Relaxed structures: F-43m ZnSe(110) on R-3m Bi2Se3(0001)

4 cells of ZnSe(110) on 6 of Bi2Se3(0001), with [1-10] along [1-210]; the film is strained by +3.9% and −4.5% in the plane and +1.1% along its normal. The learned potential PET-MAD placed the film on the substrate, for up to three pairs of terminations. DFT then relaxed up to 6 Å on each side of the interface, with the rest of the substrate held and the rest of the film rigid, and the same atoms of each slab alone.

The interface (36 Bi, 94 Se and 40 Zn atoms), relaxed in r2SCAN+rVV10:
170
Lattice="4.1476 0 0 0 21.5513 0 0 0 61.44" pbc="T T F"
Se 0.008 0.007 6.751
Se 2.082 3.599 6.751
Se 0.008 7.19 6.751
Se 2.082 10.782 6.751
Se 0.008 14.374 6.751
Se 2.082 17.966 6.751
Bi 2.08 1.204 8.29
Bi 0.006 4.795 8.29
Bi 2.08 8.387 8.29
Bi 0.006 11.979 8.29
Bi 2.08 15.571 8.29
Bi 0.006 19.163 8.29
Se 0.005 2.398 10.226
Se 2.079 5.99 10.226
Se 0.005 9.582 10.226
Se 2.079 13.174 10.226
Se 0.005 16.766 10.226
Se 2.079 20.358 10.226
Bi 0 0 12.145
Bi 2.074 3.592 12.145
Bi 0 7.184 12.145
Bi 2.074 10.776 12.145
Bi 0 14.368 12.145
Bi 2.074 17.959 12.145
Se 2.074 1.197 13.704
Se 0 4.789 13.704
Se 2.074 8.381 13.704
Se 0 11.973 13.704
Se 2.074 15.565 13.704
Se 0 19.157 13.704
Se 0 2.395 16.451
Se 2.074 5.987 16.451
Se 0 9.578 16.451
Se 2.074 13.17 16.451
Se 0 16.762 16.451
Se 2.074 20.354 16.451
Bi 0 0 18.009
Bi 2.074 3.592 18.009
Bi 0 7.184 18.009
Bi 2.074 10.776 18.009
Bi 0 14.368 18.009
Bi 2.074 17.959 18.009
Se 2.074 1.197 19.945
Se 0 4.789 19.945
Se 2.074 8.381 19.945
Se 0 11.973 19.945
Se 2.074 15.565 19.945
Se 0 19.157 19.945
Bi 0 2.395 21.88
Bi 2.074 5.987 21.88
Bi 0 9.578 21.88
Bi 2.074 13.17 21.88
Bi 0 16.762 21.88
Bi 2.074 20.354 21.88
Se 0 0 23.439
Se 2.074 3.592 23.439
Se 0 7.184 23.439
Se 2.074 10.776 23.439
Se 0 14.368 23.439
Se 2.074 17.959 23.439
Se 2.074 1.197 26.186
Se 0 4.789 26.186
Se 2.074 8.381 26.186
Se 0 11.973 26.186
Se 2.074 15.565 26.186
Se 0 19.157 26.186
Bi 0 2.395 27.744
Bi 2.074 5.987 27.744
Bi 0 9.578 27.744
Bi 2.074 13.17 27.744
Bi 0 16.762 27.744
Bi 2.074 20.354 27.744
Se 0.003 0.019 29.697
Se 2.042 3.564 29.657
Se 0.009 7.199 29.666
Se 2.067 10.797 29.697
Se 0.027 14.343 29.663
Se 2.062 17.973 29.66
Bi 4.119 4.776 31.552
Bi 2.054 8.385 31.595
Bi 2.092 15.559 31.567
Bi 0.009 19.151 31.586
Bi 2.066 1.201 31.657
Bi 4.146 11.983 31.653
Se 2.008 5.974 33.078
Se 0.053 16.751 33.102
Se 0.006 2.437 33.19
Se 0.018 9.557 33.185
Se 2.059 13.221 33.186
Se 2.049 20.323 33.169
Se 2.936 0.556 36.219
Se 2.914 11.306 36.214
Se 2.818 16.704 36.25
Se 3.042 5.93 36.285
Zn 0.966 4.868 36.849
Zn 0.838 10.231 36.769
Zn 0.747 15.643 36.825
Zn 0.864 21.033 36.784
Zn 2.96 1.755 38.328
Zn 2.894 12.526 38.313
Zn 2.875 17.935 38.338
Se 0.89 3.086 38.44
Zn 2.982 7.167 38.364
Se 0.899 8.499 38.428
Se 0.817 13.863 38.423
Se 0.81 19.274 38.416
Se 2.927 0.423 40.407
Zn 0.869 4.484 40.448
Se 2.942 5.811 40.418
Zn 0.859 9.882 40.448
Se 2.929 11.207 40.404
Zn 0.84 15.257 40.44
Se 2.913 16.589 40.406
Zn 0.85 20.649 40.443
Zn 2.928 1.779 42.443
Se 0.854 3.102 42.443
Zn 2.928 7.167 42.443
Se 0.854 8.49 42.443
Zn 2.928 12.555 42.443
Se 0.854 13.878 42.443
Zn 2.928 17.943 42.443
Se 0.854 19.266 42.443
Se 2.928 0.408 44.462
Zn 0.854 4.473 44.462
Se 2.928 5.796 44.462
Zn 0.854 9.861 44.462
Se 2.928 11.184 44.462
Zn 0.854 15.249 44.462
Se 2.928 16.572 44.462
Zn 0.854 20.637 44.462
Zn 2.928 1.779 46.48
Se 0.854 3.102 46.48
Zn 2.928 7.167 46.48
Se 0.854 8.49 46.48
Zn 2.928 12.555 46.48
Se 0.854 13.878 46.48
Zn 2.928 17.943 46.48
Se 0.854 19.266 46.48
Se 2.928 0.408 48.499
Zn 0.854 4.473 48.499
Se 2.928 5.796 48.499
Zn 0.854 9.861 48.499
Se 2.928 11.184 48.499
Zn 0.854 15.249 48.499
Se 2.928 16.572 48.499
Zn 0.854 20.637 48.499
Zn 2.93 1.79 50.494
Se 0.855 3.12 50.533
Zn 2.93 7.177 50.494
Se 0.855 8.508 50.533
Zn 2.93 12.565 50.494
Se 0.855 13.896 50.533
Zn 2.93 17.953 50.494
Se 0.855 19.284 50.533
Se 2.928 0.407 52.514
Se 2.928 5.795 52.514
Se 2.928 11.183 52.514
Se 2.928 16.571 52.514
Zn 0.855 4.46 52.606
Zn 0.855 9.848 52.606
Zn 0.855 15.236 52.606
Zn 0.855 20.624 52.606
Zn 2.926 2.189 54.111
Zn 2.926 7.577 54.111
Zn 2.926 12.965 54.111
Zn 2.926 18.353 54.111
Se 0.853 3.244 54.711
Se 0.853 8.631 54.711
Se 0.853 14.019 54.711
Se 0.853 19.407 54.711

The strained slab of F-43m ZnSe(110) alone (40 Se and 40 Zn atoms), relaxed in r2SCAN+rVV10:
80
Lattice="4.1476 0 0 0 21.5513 0 0 0 32" pbc="T T F"
Se 2.923 0.547 6.758
Se 2.922 5.934 6.76
Se 2.923 11.322 6.76
Se 2.923 16.711 6.76
Zn 0.846 4.886 7.363
Zn 0.848 10.275 7.363
Zn 0.847 15.664 7.363
Zn 0.848 21.05 7.362
Zn 2.926 1.766 8.862
Zn 2.927 7.154 8.863
Zn 2.928 12.543 8.863
Zn 2.927 17.931 8.863
Se 0.851 3.1 8.96
Se 0.852 8.489 8.96
Se 0.853 13.878 8.96
Se 0.853 19.265 8.959
Se 2.927 0.427 10.937
Se 2.927 5.815 10.939
Se 2.928 11.202 10.938
Se 2.928 16.591 10.938
Zn 0.854 4.486 10.977
Zn 0.855 9.874 10.978
Zn 0.855 15.262 10.978
Zn 0.856 20.65 10.977
Zn 2.926 1.779 12.974
Se 0.852 3.102 12.974
Zn 2.926 7.167 12.974
Se 0.852 8.49 12.974
Zn 2.926 12.555 12.974
Se 0.852 13.878 12.974
Zn 2.926 17.943 12.974
Se 0.852 19.265 12.974
Se 2.926 0.408 14.992
Zn 0.853 4.473 14.992
Se 2.926 5.796 14.992
Zn 0.853 9.861 14.992
Se 2.926 11.184 14.992
Zn 0.853 15.249 14.992
Se 2.926 16.572 14.992
Zn 0.853 20.637 14.992
Zn 2.926 1.779 17.011
Se 0.852 3.102 17.011
Zn 2.926 7.167 17.011
Se 0.852 8.49 17.011
Zn 2.926 12.555 17.011
Se 0.852 13.878 17.011
Zn 2.926 17.943 17.011
Se 0.852 19.265 17.011
Se 2.926 0.408 19.029
Zn 0.853 4.473 19.029
Se 2.926 5.796 19.029
Zn 0.853 9.861 19.029
Se 2.926 11.184 19.029
Zn 0.853 15.249 19.029
Se 2.926 16.572 19.029
Zn 0.853 20.637 19.029
Zn 2.928 1.79 21.024
Zn 2.928 7.177 21.024
Zn 2.928 12.565 21.024
Zn 2.928 17.953 21.024
Se 0.853 3.12 21.064
Se 0.853 8.508 21.064
Se 0.853 13.896 21.064
Se 0.853 19.284 21.064
Se 2.926 0.407 23.044
Se 2.926 5.795 23.044
Se 2.926 11.183 23.044
Se 2.926 16.57 23.044
Zn 0.854 4.46 23.137
Zn 0.854 9.848 23.137
Zn 0.854 15.236 23.137
Zn 0.854 20.623 23.137
Zn 2.924 2.189 24.642
Zn 2.924 7.577 24.642
Zn 2.924 12.965 24.642
Zn 2.924 18.353 24.642
Se 0.852 3.243 25.241
Se 0.852 8.631 25.241
Se 0.852 14.019 25.241
Se 0.852 19.407 25.241
